Relaxed crystal structures

PrFe4As12 (Im-3), relaxed in r2SCAN:
{"group": "Im-3", "cell": {"a": 8.3}, "sites": [["Pr", "2a", 0, 0, 0], ["Fe", "8c", 0.25, 0.25, 0.25], ["As", "24g", 0, 0.155, 0.3438]]}

NaNi4As12 (Im-3), relaxed in r2SCAN:
{"group": "Im-3", "cell": {"a": 8.395}, "sites": [["Na", "2a", 0, 0, 0], ["Ni", "8c", 0.25, 0.25, 0.25], ["As", "24g", 0, 0.1512, 0.3476]]}

LiCo4As12 (Im-3), relaxed in r2SCAN:
{"group": "Im-3", "cell": {"a": 8.246}, "sites": [["Li", "2a", 0, 0, 0], ["Co", "8c", 0.25, 0.25, 0.25], ["As", "24g", 0, 0.1513, 0.3416]]}

NaCo4As12 (Im-3), relaxed in r2SCAN:
{"group": "Im-3", "cell": {"a": 8.264}, "sites": [["Na", "2a", 0, 0, 0], ["Co", "8c", 0.25, 0.25, 0.25], ["As", "24g", 0, 0.152, 0.3438]]}

SrCo4As12 (Im-3), relaxed in r2SCAN:
{"group": "Im-3", "cell": {"a": 8.336}, "sites": [["Sr", "2a", 0, 0, 0], ["Co", "8c", 0.25, 0.25, 0.25], ["As", "24g", 0, 0.1539, 0.3469]]}

PrCo4As12 (Im-3), relaxed in r2SCAN:
{"group": "Im-3", "cell": {"a": 8.341}, "sites": [["Pr", "2a", 0, 0, 0], ["Co", "8c", 0.25, 0.25, 0.25], ["As", "24g", 0, 0.1527, 0.3441]]}

SrCo4As12 (Im-3), relaxed in revTPSS:
{"group": "Im-3", "cell": {"a": 8.272}, "sites": [["Sr", "2a", 0, 0, 0], ["Co", "8c", 0.25, 0.25, 0.25], ["As", "24g", 0, 0.1556, 0.3465]]}
